Relaxed point defects in Cd3B2O6 (Pnnm)

Each is one defect in a periodic cell, named by the atoms that it adds and removes. Nearby atoms may have rearranged, and its site needn't be the most stable one. Unless it was free, the lattice is the bulk crystal's, which may come from another functional.

One Cd vacancy (B16Cd23O48, net moment 1.5 μB), relaxed in r2SCAN:
87
Lattice="-5.9946 0 9.033 0 0 -18.066 5.9946 -9.577 0" pbc="T T T"
O 4.545 -7.962 -16.866
Cd 2.996 -4.792 -16.351
Cd 0.011 -2.331 -15.297
O 1.684 -3.939 -14.733
Cd 2.995 -7.182 -13.575
O 4.915 -8.419 -13.549
O 1.072 -5.959 -13.545
B 1.436 -4.634 -13.549
B -1.453 -0.165 -13.525
O 1.699 -8.713 -12.402
O 1.695 -3.936 -12.373
O -1.708 -0.841 -12.338
Cd -0.004 -2.391 -11.844
Cd 2.937 -9.551 -10.701
Cd 2.996 -4.792 -10.738
O 4.697 -8.025 -10.215
O 1.283 -6.351 -10.212
O -1.298 -3.266 -10.213
O 2.075 -8.301 -9.033
B 4.424 -7.342 -9.033
B 1.569 -7.055 -9.033
O -1.917 -5.972 -9.033
Cd 0.016 -4.801 -9.033
O 1.92 -3.578 -9.033
B -1.531 -2.562 -9.033
B -4.384 -2.254 -9.033
O -1.873 -1.238 -9.033
Cd -0.001 -0.003 -9.033
O 4.697 -8.025 -7.851
O 1.283 -6.351 -7.854
O -1.298 -3.266 -7.853
O -4.547 -1.622 -7.833
Cd 2.937 -9.551 -7.365
Cd 2.996 -4.792 -7.328
Cd -0.013 -7.253 -6.264
Cd -0.004 -2.391 -6.222
O 1.699 -8.713 -5.664
O -1.685 -5.645 -5.7
O 1.695 -3.936 -5.693
O -1.708 -0.841 -5.728
B 1.451 -9.418 -4.491
O 4.915 -8.419 -4.517
Cd 2.995 -7.182 -4.491
O 1.072 -5.959 -4.521
B -1.438 -4.95 -4.516
B 1.436 -4.634 -4.517
O -1.074 -3.625 -4.512
Cd -2.997 -2.402 -4.541
O -4.917 -1.165 -4.516
B -1.453 -0.165 -4.541
O -1.701 -0.871 -3.368
O 1.706 -8.742 -3.305
O -1.697 -5.648 -3.34
O 1.684 -3.939 -3.333
Cd 0.002 -7.192 -2.811
Cd 0.011 -2.331 -2.769
Cd 2.996 -4.792 -1.715
Cd -2.938 -0.033 -1.668
O 4.545 -7.962 -1.2
O 1.296 -6.317 -1.18
O -1.285 -3.233 -1.179
O -4.699 -1.559 -1.182
O 1.871 -8.345 0
B 4.382 -7.33 0
B 1.529 -7.022 0
O -1.922 -6.006 0
Cd -0.018 -4.782 0
O 1.915 -3.611 0
B -1.571 -2.529 0
B -4.426 -2.242 0
O -2.077 -1.283 0
O 1.296 -6.317 1.18
O -1.285 -3.233 1.179
O -4.699 -1.559 1.182
Cd -2.938 -0.033 1.668
Cd 0.002 -7.192 2.811
O 1.706 -8.742 3.305
O -1.697 -5.648 3.34
O -1.701 -0.871 3.368
B 1.451 -9.418 4.491
B -1.438 -4.95 4.516
O -1.074 -3.625 4.512
Cd -2.997 -2.402 4.541
O -4.917 -1.165 4.516
O -1.685 -5.645 5.7
Cd -0.013 -7.253 6.264
O -4.547 -1.622 7.833
